Relaxed structures: amorphous Ge35As31Te34

A learned potential made each cell by melting and quenching, and DFT then relaxed it at 0 K.

A cell of the glass, with its volume free (As30Ge34Te33), relaxed in r2SCAN+rVV10:
97
Lattice="14.0776 0 0 0 14.0776 0 0 0 14.0776" pbc="T T T"
As 13.444 4.483 0.212
As 8.662 12.478 0.165
Te 7.47 5.221 0.273
As 1.561 5.631 0.439
As 10.589 9.619 0.497
Ge 6.8 2.264 0.719
Te 11.614 1.231 0.792
As 12.263 11.377 0.859
Te 1.646 11.986 0.979
As 11.815 7.656 1.314
Te 3.726 8.463 1.349
Te 1.708 2.098 1.434
As 14.025 8.534 1.937
As 4.149 5.945 2.192
As 12.928 4.976 2.627
As 8.564 0.483 2.707
Ge 2.135 13.86 2.678
As 0.875 6.362 2.781
Ge 6.641 5.827 2.875
Te 5.505 11.53 2.86
Ge 10.981 0.137 3.122
Te 8.56 8.571 3.094
As 4.565 13.983 3.124
As 11.652 11.827 3.243
Te 5.633 3.235 3.315
Ge 0.109 3.021 3.399
Te 9.761 4.147 3.632
Ge 7.649 12.609 3.915
Ge 9.443 10.898 3.962
Ge 7.967 2.371 4.225
Ge 12.721 1.353 4.464
Te 1.841 10.296 4.744
Te 0.645 13.719 4.872
Te 2.065 3.807 4.964
Te 13.145 7.516 5.243
As 5.122 8.81 5.304
As 2.783 7.878 5.374
Ge 8.883 7.876 5.63
Ge 4.225 13.692 5.552
Ge 13.273 10.18 5.897
Ge 10.723 4.176 6.077
Ge 3.267 1.836 6.337
Te 6.735 13.182 6.291
As 10.081 0.648 6.442
Ge 10.992 6.638 6.408
Te 6.509 6.838 6.374
Te 9.629 10.285 6.512
As 7.904 1.999 6.66
As 12.05 2.134 6.707
Ge 3.016 11.742 6.733
Te 5.018 3.591 7.189
As 5.076 10.368 7.23
As 8.804 4.111 7.579
Ge 2.263 8.028 7.802
Te 12.832 13.084 7.864
Te 1.643 1.545 8.344
Te 0.266 9.667 8.394
Te 1.356 5.653 8.54
As 11.108 7.54 8.711
As 9.283 0.191 8.781
Ge 1.38 12.209 8.841
As 4.358 8.71 8.898
As 8.727 7.595 9.151
Ge 9.762 2.603 9.35
Ge 3.155 3.507 9.294
As 10.946 12.593 9.604
Te 5.099 0.209 9.773
Te 7.439 10.9 9.938
Te 12.23 3.057 10.19
Ge 11.909 5.749 10.286
Te 5.915 5.874 10.45
Te 3.106 10.38 10.519
Ge 5.494 3.21 10.612
Ge 5.214 11.963 10.871
Ge 7.572 0.131 10.991
Ge 1.616 5.876 11.265
As 13.614 7.237 11.445
Te 8.149 2.734 11.451
Te 1.165 3.269 11.544
Ge 9.171 7.607 11.509
As 12.029 13.796 11.481
Te 13.934 11.97 11.681
Te 10.797 9.764 11.903
Ge 4.024 6.611 12.05
As 10.291 5.567 12.195
Ge 8.316 10.804 12.426
Ge 4.718 8.945 12.815
As 1.752 13.371 12.84
Te 4.558 2.67 13.306
Ge 12.301 6.421 13.348
Ge 6.926 0.013 13.431
Ge 0.138 1.339 13.377
Te 7.464 8.473 13.419
Te 5.255 11.992 13.473
Ge 10.939 13.076 13.626
Ge 4.845 5.237 13.988
As 1.395 8.107 14.012

A cell of the glass, with its volume free (As32Ge36Te35), relaxed in r2SCAN+rVV10:
103
Lattice="14.3616 0 0 0 14.3616 0 0 0 14.3616" pbc="T T T"
Te 12.044 3.15 0.039
As 2.548 7.118 0.007
As 5.974 2.032 0.138
Ge 14.188 4.768 0.06
Ge 4.946 7.536 0.152
Ge 5.098 12.333 0.295
Te 13.088 7.155 0.475
As 5.846 5.336 0.887
Te 10.891 13.698 1.186
As 1.729 2.021 1.344
Ge 0.979 13.118 1.28
Ge 10.422 4.692 1.57
Te 5.327 9.455 1.845
Te 7.282 13.09 1.892
Ge 3.43 13.402 1.885
Ge 8.016 10.385 1.98
Ge 12.29 1.328 2.079
Te 8.797 2.754 2.171
Te 1.075 10.409 2.198
As 0.797 4.174 2.268
Ge 2.175 6.321 2.335
Ge 0.149 7.878 2.663
As 0.168 0.627 2.764
As 3.651 1.372 2.832
Te 11.128 9.827 3.238
As 11.763 5.478 3.529
As 4.363 6.585 3.478
Te 7.95 7.082 3.494
Ge 10.624 1.859 3.932
Te 3.895 11.899 4.023
Ge 10.456 7.467 4.196
Ge 6.382 12.99 4.48
Ge 7.635 4.31 4.855
Ge 3.185 8.411 4.862
Ge 9.104 0.007 5.013
Te 6.759 1.569 5.024
Ge 10.258 4.073 4.968
As 13.649 7.998 4.965
Te 2.397 1.185 5.14
Te 4.148 4.512 5.054
As 10.09 11.264 5.196
As 7.627 10.77 5.305
Te 14.253 12.211 5.423
Te 1.288 6.455 5.628
Ge 7.226 8.35 5.679
Ge 0.941 9.645 5.987
Ge 2.535 13.063 6.217
As 5.009 7.948 6.596
Ge 10.876 7.763 6.684
As 13.095 2.353 6.76
As 11.348 4.054 7.199
As 10.726 10.19 7.298
Te 7.528 4.382 7.613
Ge 4.704 5.395 7.565
As 12.639 6.172 7.603
Ge 12.965 11.402 7.601
Te 5.168 13.35 7.566
Ge 6.546 1.594 7.675
Te 9.844 14.197 7.658
Te 8.5 7.477 7.816
Ge 7.111 11.396 7.793
Te 3.992 2.469 7.978
Te 0.56 3.694 8.186
Ge 12.225 0.748 8.414
Te 14.197 9.293 8.498
As 5.502 9.465 8.495
Te 3.03 10.316 8.476
Te 1.453 14.2 8.666
Te 2.233 6.387 8.981
Ge 9.726 3.29 9.086
As 13.5 13.168 9.347
Ge 3.561 12.688 9.808
As 12.384 6.366 10.068
Ge 13.58 4.187 10.403
Ge 4.54 2.676 10.53
Te 8.36 10.032 10.481
Te 9.995 5.541 10.551
Te 11.987 2.1 10.735
Te 7.189 2.237 10.684
As 10.877 10.536 10.853
As 6.465 5.942 11.283
Te 10.838 13.097 11.469
Te 6.923 13.584 11.464
As 2.283 6.056 11.587
As 0.817 11.809 11.747
Te 3.119 0.923 11.832
Ge 4.366 4.721 11.842
Te 5.447 8.233 12.036
As 0.919 4.013 12.235
As 14.202 9.635 12.545
Ge 7.227 11.154 12.617
Te 3.2 11.105 12.758
As 10.569 9.493 13.052
Ge 5.16 0.061 13.225
As 7.948 2.718 13.186
As 0.246 13.662 13.319
Ge 7.445 5.141 13.417
Ge 12.353 12.762 13.604
As 9.119 11.166 14.12
As 4.246 3.806 14.166
Ge 1.712 9.44 14.16
As 12.55 10.384 14.193
Te 9.504 6.513 14.322

A cell of the glass, with its volume free (As30Ge34Te33), relaxed in r2SCAN+rVV10:
97
Lattice="14.0844 0 0 0 14.0844 0 0 0 14.0844" pbc="T T T"
Ge 10.403 9.498 0.038
Te 4.83 0.505 0.116
Ge 9.033 3.157 0.281
Ge 0.102 8.826 0.341
Te 11.737 2.518 0.599
Ge 1.388 5.121 0.74
Ge 12.03 6.204 0.732
Te 3.618 6.559 0.814
As 2.331 9.748 1.038
As 3.524 2.471 1.292
Ge 7.472 12.848 1.254
Ge 5.254 4.305 1.375
Ge 1.58 12.073 1.525
Ge 11.69 12.964 1.769
As 5.108 9.604 2.048
Te 8.792 5.227 2.101
Te 9.636 11.311 2.098
Te 12.332 8.423 2.186
Te 8.137 1.188 2.284
Ge 10.815 1.048 2.646
Ge 11.777 4.474 2.569
Te 7.377 8.497 2.834
Ge 5.625 11.899 2.904
Te 0.386 4.82 3.085
Te 13.629 11.889 3.143
Te 3.366 13.184 3.172
Ge 6.929 3.812 3.451
Ge 3.679 6.076 4.058
Ge 2.412 2.677 4.383
Te 10.397 6.875 4.769
Te 3.739 8.694 4.906
Te 11.407 2.284 4.953
As 6.021 5.643 4.964
Ge 6.335 9.298 5.14
As 6.783 11.72 5.134
Ge 8.889 3.16 5.171
Te 4.762 1.601 5.445
Te 0.698 0.951 5.603
Te 0.145 8.648 5.557
Te 11.41 12.731 5.908
Te 2.427 4.828 6.207
As 8.793 5.417 6.322
Ge 4.938 4.009 6.447
As 3.168 11.739 6.415
Ge 12.11 7.602 6.637
Te 7.886 1.241 6.687
As 9.921 10.707 6.845
As 5.463 12.447 7.066
As 7.398 8.563 7.2
As 2.227 13.885 7.462
Ge 10.083 0.168 7.584
As 12.612 5.367 7.601
As 1.754 8.017 7.598
As 5.319 7.37 7.845
Ge 10.261 5.34 8.245
As 11.452 9.302 8.301
Ge 2.69 10.203 8.284
As 0.249 12.764 8.492
Ge 6.67 10.623 8.674
As 9.101 12.221 8.682
As 5.595 3.619 8.849
As 13.41 2.338 8.964
Ge 11.092 1.599 9.423
As 9.822 7.693 9.354
As 4.657 9.243 9.353
As 3.241 3.603 9.644
Te 6.528 5.93 9.674
Ge 6.011 0.759 9.757
Ge 13.048 5.995 9.921
Te 9.414 3.554 9.953
Te 0.589 8.039 9.962
As 14.041 0.347 10.281
Te 3.364 1.066 10.316
Te 1.777 11.581 10.296
As 10.869 11.706 10.317
Ge 8.02 9.388 10.605
Ge 11.692 13.921 11.135
Te 13.644 3.81 11.182
As 11.457 7.445 11.184
Te 5.656 12.482 11.211
Ge 4.2 8.564 11.724
Ge 3.539 4.454 11.944
As 9.348 10.905 12.084
Ge 6.159 1.582 12.164
Te 8.86 0.904 12.298
Ge 2.623 6.751 12.274
Te 6.708 8.196 12.742
Te 12.7 10.458 12.832
Ge 7.778 12.687 12.78
Te 6.133 4.18 12.864
Te 10.055 6.157 12.987
As 3.481 10.602 13.036
As 14.045 6.538 13.352
As 2.089 3.106 13.485
Ge 12.58 13.101 13.489
Te 1.034 13.722 13.632
As 5.823 10.439 13.938

A cell of the glass, with its volume free (As32Ge36Te35), relaxed in r2SCAN+rVV10:
103
Lattice="14.3724 0 0 0 14.3724 0 0 0 14.3724" pbc="T T T"
As 7.051 7.725 0.06
As 3.617 8.406 0.307
Ge 13.057 3.901 0.608
Te 12.334 12.234 0.64
Te 11.459 1.764 0.731
Ge 8.933 6.136 0.776
As 1.141 0.469 1.026
Te 6.608 2.958 1.004
As 2.668 4.081 0.994
Ge 3.989 1.957 1.237
Te 2.04 11.295 1.158
Te 5.38 13.36 1.241
As 13.398 8.745 1.339
Ge 7.612 12.076 1.446
As 0.687 2.798 1.772
Te 9.823 8.373 2.12
As 2.494 7.317 2.283
As 7.213 8.019 2.544
Te 9.554 13.407 2.499
Ge 8.089 4.381 2.577
Ge 1.067 9.296 2.628
Ge 0.239 13.286 2.853
Te 11.987 4.958 2.99
Ge 6.963 10.379 3.136
As 9.839 2.858 3.513
Te 3.482 4.12 3.561
Te 4.378 10.489 3.619
As 6.026 1.135 3.948
Ge 8.477 0.855 4.006
As 4.149 7.873 4.045
Te 13.048 0.924 4.102
As 0.968 3.53 4.114
As 12.957 6.999 4.279
Te 2.462 13.907 4.445
Ge 10.632 7.82 4.596
Te 6.818 5.517 4.721
As 0.567 9.657 5.038
Te 12.181 11.569 4.991
Te 7.888 10.581 5.539
Ge 6.447 2.967 5.599
Ge 0.801 1.492 5.672
Ge 9.978 3.697 5.815
Ge 9.248 6.088 5.791
Ge 2.412 8.2 5.842
Ge 1.823 11.745 5.841
As 6.234 13.851 5.82
Ge 11.473 14.007 5.92
Ge 10.414 9.887 5.973
As 8.589 0.152 6.407
Ge 13.146 6.058 6.648
As 4.023 11.192 6.848
Te 4.097 2.856 6.866
Te 12.424 3.501 6.893
Te 1.466 5.827 6.853
As 8.282 2.514 7.218
Ge 5.075 0.512 7.7
Te 5.501 7.83 7.924
Te 0.085 12.054 7.908
As 8.685 7.036 7.978
As 3.206 9.155 8.001
As 12.921 14.253 7.987
Ge 9.538 9.451 8.334
As 3.937 12.88 8.709
Ge 5.977 3.945 9.03
Ge 12.29 6.654 8.984
As 10.135 5.394 9.067
As 10.247 1.127 9.24
Te 1.744 1.68 9.22
As 11.083 13.116 9.221
Te 11.911 9.131 9.499
Ge 1.694 13.443 9.503
Ge 1.689 6.6 9.593
Te 7.639 12.299 9.665
As 5.891 1.497 9.775
Ge 8.052 0.458 10.216
Ge 13.433 3.193 10.192
Te 3.55 4.648 10.475
As 13.894 5.67 10.528
Ge 5.855 8.182 10.526
Ge 5.29 12.531 10.892
Te 8.374 8.61 11.1
Ge 9.213 6.13 11.229
Te 10.954 2.561 11.321
As 12.008 12.371 11.381
Te 4.419 10.098 11.501
As 13.414 -0.001 11.728
Te 7.237 4.434 11.713
Ge 2.077 1.257 11.838
Ge 5.231 6.158 11.873
Te 0.464 9.743 11.924
As 1.296 13.267 11.962
Te 0.466 3.182 12.636
Te 8.263 0.98 12.787
Te 4.458 1.779 12.867
As 1.905 7.75 12.917
Ge 5.988 13.896 13.069
Ge 10.298 13.184 13.233
Te 10.798 5.872 13.27
Te 8.568 11.086 13.629
Ge 13.35 0.217 14.203
Te 14.313 6.727 14.328
Ge 14.22 10.578 14.278
As 4.968 6.303 14.351

A cell of the glass, with its volume free (As30Ge34Te33), relaxed in r2SCAN+rVV10:
97
Lattice="14.0817 0 0 0 14.0817 0 0 0 14.0817" pbc="T T T"
As 12.121 8.41 0.232
Te 7.761 12.522 0.378
Ge 5.422 1.86 0.454
Te 13.852 13.403 0.491
Te 2.928 2.343 0.991
Ge 12.656 1.644 1.139
Te 9.832 4.93 1.32
As 9.994 12.512 1.777
Ge 11.582 6.828 2.063
As 13.716 5.584 2.169
Te 10.309 0.994 2.292
Te 3.322 8.223 2.579
Te 2.499 12.351 2.555
Te 6.703 1.571 2.749
Ge 0.205 3.119 2.854
Te 7.91 8.001 2.946
Te 12.54 10.54 3.066
Ge 2.307 1.002 3.224
As 5.011 11.629 3.287
Ge 7.666 5.267 3.52
Ge 1.315 6.782 3.599
As 8.804 11.345 3.651
Ge 10.39 7.721 4.131
Ge 4.66 1.025 4.212
Te 2.558 4.551 4.284
Ge 0.433 11.803 4.317
Ge 4.507 9.583 4.551
As 13.416 0.021 4.746
Te 12.612 3.001 4.968
Ge 10.864 11.204 4.987
Ge 7.949 13.119 5.083
Te 9.74 5.38 5.239
Ge 6.732 8.582 5.255
As 5.428 13.026 5.269
As 9.666 0.799 5.439
As 13.882 7.587 5.367
Te 5.603 6.247 5.778
Ge 0.817 9.837 5.791
As 11.486 13.32 6.221
As 7.393 3.187 6.268
Te 4.814 2.517 6.364
As 10.578 9.184 6.455
Te 1.189 0.475 6.57
Te 3.214 9.614 6.814
As 2.09 4.614 6.868
Ge 0.248 2.946 6.955
As 8.192 9.373 7.179
Ge 8.036 11.86 7.228
As 0.907 6.748 7.429
As 8.299 1.263 7.562
As 6.537 4.931 7.901
Te 14.015 10.864 8.04
Te 12.624 6.013 8.3
Ge 11.471 10.394 8.446
Te 5.636 12.148 8.368
Te 10.357 2.639 8.694
Te 8.698 6.126 8.748
Ge 5.95 0.753 8.958
As 9.875 12.299 8.955
Ge 13.041 3.461 9.072
Te 3.284 1.404 9.582
Te 3.99 5.628 9.78
Te 13.534 0.209 9.858
Ge 10.953 0.385 9.932
As 5.733 8.966 9.874
Te 2.774 11.743 10.388
As 11.781 9.09 10.483
Ge 7.673 7.665 10.661
As 6.334 11.222 10.759
Te 0.816 3.913 10.917
Te 6.785 3.116 11.088
As 0.563 7.908 11.147
As 8.762 11.606 11.089
Ge 6.896 0.42 11.277
Ge 3.884 3.436 11.352
Ge 9.522 9.279 11.412
Te 10.993 5.67 11.45
Te 13.323 11.12 11.594
Ge 2.745 6.916 11.653
Ge 2.444 14.079 11.735
Ge 4.337 8.758 11.927
Ge 0.092 1.587 12.144
As 10.723 0.299 12.451
As 6.951 6.285 12.625
Ge 13.049 6.735 12.705
As 3.004 10.672 12.74
As 11.889 2.381 12.967
Te 4.947 13.763 13.028
As 0.823 9.493 13.06
Ge 8.422 0.694 13.267
Ge 9.316 6.461 13.348
Ge 11.673 12.217 13.617
Ge 7.463 3.101 13.723
As 0.225 4.952 13.921
Te 6.035 8.414 13.882
As 9.749 8.824 13.855
Te 2.672 5.889 14.035

A cell of the glass, with its volume free (As32Ge36Te35), relaxed in r2SCAN+rVV10:
103
Lattice="14.3961 0 0 0 14.3961 0 0 0 14.3961" pbc="T T T"
Te 1.859 0.799 0.714
Te 13.22 2.719 0.703
Te 6.026 8.51 0.713
As 9.078 3.584 0.911
Te 12.282 6.359 0.854
Te 4.516 4.227 1.019
Te 4.638 12.933 1.065
As 2.157 7.413 1.397
Ge 10.546 11.369 1.385
Ge 12.29 13.16 1.476
Ge 4.463 6.722 1.888
Ge 7.038 12.481 1.936
Te 9.603 1.32 2.094
As 0.015 12.069 2.163
As 8.987 7.277 2.319
As 12.625 8.501 2.407
As 14.105 5.269 2.477
Ge 12.32 1.101 2.609
Ge 10.011 5.034 2.733
Ge 0.537 0.002 2.945
Ge 3.418 2.109 2.855
As 7.245 10.374 3.246
Te 5.981 3.102 3.298
Te 2.868 10.004 3.609
As 9.704 10.771 3.638
Ge 4.134 12.315 3.561
As 10.564 8.413 3.825
Ge 12.176 4.628 3.888
As 7.335 14.108 3.862
As 14.13 7.277 4.033
As 12.942 11.267 3.997
As 5.115 6.693 4.301
Te 2.117 3.928 4.384
Ge 7.593 6.887 4.386
Te 2.812 14.301 4.67
As 9.634 13.801 4.752
As 6.273 12.039 4.86
Te 12.437 2.26 5.086
Te 8.613 4.552 5.072
Ge 4.597 4.327 5.291
Ge 4.379 8.819 5.436
Ge 9.724 1.887 5.577
As 12.354 6.423 5.585
As 13.055 13.199 5.599
As 14.211 9.892 5.672
Te 8.149 8.491 6.385
As 0.714 12.098 6.404
As 12.006 9.627 6.78
Ge 6.105 10.108 6.843
Te 9.115 12.656 7.046
Te 6.25 1.013 7.122
Te 13.952 5.183 7.236
Ge 11.654 12.024 7.271
Te 1.753 2 7.446
Te 2.6 8.514 7.357
Ge 4.411 2.964 7.829
Te 10.377 1.701 8.395
Te 6.769 4.82 8.449
As 3.128 6.11 8.362
Te 10.238 5.95 8.453
Ge 0.352 12.029 8.819
Ge 12.668 8.782 8.991
Ge 7.836 1.449 9.127
As 4.23 12.27 9.162
Ge 12.789 6.283 9.399
As 5.795 9.003 9.407
Te 12.571 13.337 9.365
Ge 5.182 6.594 9.685
Ge 2.029 1.177 9.835
As 0.354 9.797 9.81
Ge 10.01 3.876 10.086
Te 10.475 9.593 10.145
Ge 2.133 13.132 10.096
Ge 8.82 7.491 10.195
Te 1.57 6.119 10.432
As 3.821 10.135 10.4
Te 8.035 13.48 10.492
As 7.444 3.478 10.596
Te 4.191 2.452 10.678
Ge 5.456 13.035 11.196
Te 0.049 1.886 11.354
As 7.102 9.562 11.417
Te 11.928 4.628 11.812
As 5.124 5.846 11.997
Ge 14.23 10.821 11.976
As 11.836 11.604 12.157
As 10.862 0.941 12.446
Ge 3.038 7.11 12.417
As 5.195 10.872 12.396
As 1.708 12.403 12.406
Ge 4.493 0.523 12.604
Te 9.06 6.381 12.703
Ge 6.711 7.516 12.792
Ge 8.647 0.05 12.926
Ge 0.335 14.343 13.08
Ge 12.387 13.658 13.484
Te 6.736 1.621 13.624
Te 0.09 8.928 13.686
Ge 10.994 3.039 13.792
Te 11.055 9.633 13.885
Ge 2.769 9.186 13.99
Te 1.883 5.389 14.084
Te 8.483 12.045 14.161
